Relaxed structures from a DFT study of rock-salt MgO with 1 Be for Mg in 16 formula units; (001) film clamped to the lattice of VN

They can include metastable forms, forms that only their symmetry keeps from distorting, and reference structures, such as a clean host or a free molecule. Many lattices were held, and may come from another functional. Learned potentials proposed many of the starting structures, and made any amorphous part.

A crystal, started in the rock salt structure (VN), loosely relaxed in PBEsol with the lattice free:
{"group": "Cmmm", "cell": {"a": 5.807, "b": 5.81, "c": 4.009}, "sites": [["N", "4g", 0.2372, 0.5, 0], ["N", "4j", 0, 0.2611, 0.5], ["V", "4h", 0.229, 0, 0.5], ["V", "4i", 0, 0.227, 0]]}

A crystal, started in the rock salt structure (BeMg15O16), relaxed in PBEsol while clamped as a (001) film:
{"group": "Cm", "cell": {"a": 8.561, "b": 11.503, "c": 7.176, "beta": 126.45}, "sites": [["Be", "2a", 0.3044, 0.5, 0.0423], ["Mg", "2a", 0.0024, 0.5, 0.5065], ["Mg", "2a", 0.249, 0, 0.9983], ["Mg", "2a", 0.4989, 0.5, 0.5008], ["Mg", "4b", 0.1215, 0.3774, 0.244], ["Mg", "4b", 0.1267, 0.1262, 0.2509], ["Mg", "4b", 0.2467, 0.2522, 0.9955], ["Mg", "4b", 0.3686, 0.3748, 0.7485], ["Mg", "4b", 0.3812, 0.1228, 0.7534], ["Mg", "4b", 0.4986, 0.2505, 0.4987], ["O", "2a", 0.2482, 0.5, 0.4986], ["O", "2a", 0.2485, 0, 0.499], ["O", "2a", 0.4836, 0.5, 0.0025], ["O", "2a", 0.4871, 0, 0.9991], ["O", "4b", 0.1184, 0.125, 0.7468], ["O", "4b", 0.126, 0.3763, 0.7521], ["O", "4b", 0.247, 0.2504, 0.4969], ["O", "4b", 0.3681, 0.3844, 0.2327], ["O", "4b", 0.3703, 0.1264, 0.2484], ["O", "4b", 0.4986, 0.2499, 0.9992]]}

A crystal, started in the rock salt structure (VN), loosely relaxed in r2SCAN+rVV10 with the lattice free:
{"group": "P-1", "cell": {"a": 2.868, "b": 2.877, "c": 4.169, "alpha": 87.53, "beta": 87.68, "gamma": 88.47}, "sites": [["N", "2i", 0.2706, 0.2718, 0.7654], ["V", "2i", 0.2166, 0.2148, 0.282]]}

A crystal, started in the rock salt structure (BeMg15O16), relaxed in r2SCAN+rVV10 while clamped as a (001) film:
{"group": "Cm", "cell": {"a": 8.45, "b": 11.561, "c": 7.163, "beta": 125.9}, "sites": [["Be", "2a", 0.3154, 0.5, 0.0595], ["Mg", "2a", 0.0001, 0, 0.5039], ["Mg", "2a", 0.0027, 0.5, 0.5076], ["Mg", "2a", 0.2482, 0, 0.9983], ["Mg", "4b", 0.1199, 0.3776, 0.2434], ["Mg", "4b", 0.1283, 0.1268, 0.2515], ["Mg", "4b", 0.2456, 0.2523, 0.9936], ["Mg", "4b", 0.3674, 0.3746, 0.748], ["Mg", "4b", 0.3811, 0.1227, 0.7533], ["Mg", "4b", 0.4981, 0.2507, 0.4981], ["O", "2a", 0.248, 0.5, 0.4985], ["O", "2a", 0.2482, 0, 0.4986], ["O", "2a", 0.4841, 0.5, 0.004], ["O", "2a", 0.4882, 0, 0.9989], ["O", "4b", 0.1185, 0.1246, 0.7468], ["O", "4b", 0.1227, 0.3736, 0.7464], ["O", "4b", 0.2464, 0.2506, 0.4954], ["O", "4b", 0.3689, 0.3848, 0.2336], ["O", "4b", 0.37, 0.1266, 0.2469], ["O", "4b", 0.4984, 0.2499, 0.9989]]}

A crystal, started in the rock salt structure (VN), loosely relaxed in LDA with the lattice free:
{"group": "C2/m", "cell": {"a": 5.764, "b": 5.757, "c": 3.988, "beta": 90.09}, "sites": [["N", "4h", 0, 0.2625, 0.5], ["N", "4i", 0.2392, 0.5, 0.9991], ["V", "4g", 0, 0.2301, 0], ["V", "4i", 0.2283, 0, 0.5014]]}

A crystal, started in the rock salt structure (BeMg15O16), relaxed in LDA while clamped as a (001) film:
{"group": "Cm", "cell": {"a": 8.423, "b": 11.422, "c": 7.101, "beta": 126.22}, "sites": [["Be", "2a", 0.3025, 0.5, 0.0416], ["Mg", "2a", 0.0023, 0.5, 0.5064], ["Mg", "2a", 0.2484, 0, 0.9985], ["Mg", "2a", 0.499, 0.5, 0.5007], ["Mg", "4b", 0.1215, 0.3774, 0.2441], ["Mg", "4b", 0.1264, 0.1261, 0.2508], ["Mg", "4b", 0.2468, 0.2522, 0.9956], ["Mg", "4b", 0.3688, 0.3748, 0.7486], ["Mg", "4b", 0.3807, 0.1228, 0.7534], ["Mg", "4b", 0.4985, 0.2505, 0.4986], ["O", "2a", 0.2484, 0, 0.4988], ["O", "2a", 0.2484, 0.5, 0.4987], ["O", "2a", 0.4842, 0.5, 0.0024], ["O", "2a", 0.4886, 0, 0.9992], ["O", "4b", 0.119, 0.125, 0.747], ["O", "4b", 0.1259, 0.3762, 0.752], ["O", "4b", 0.2471, 0.2504, 0.4969], ["O", "4b", 0.3681, 0.3843, 0.2329], ["O", "4b", 0.3707, 0.1263, 0.2484], ["O", "4b", 0.4987, 0.2499, 0.9992]]}
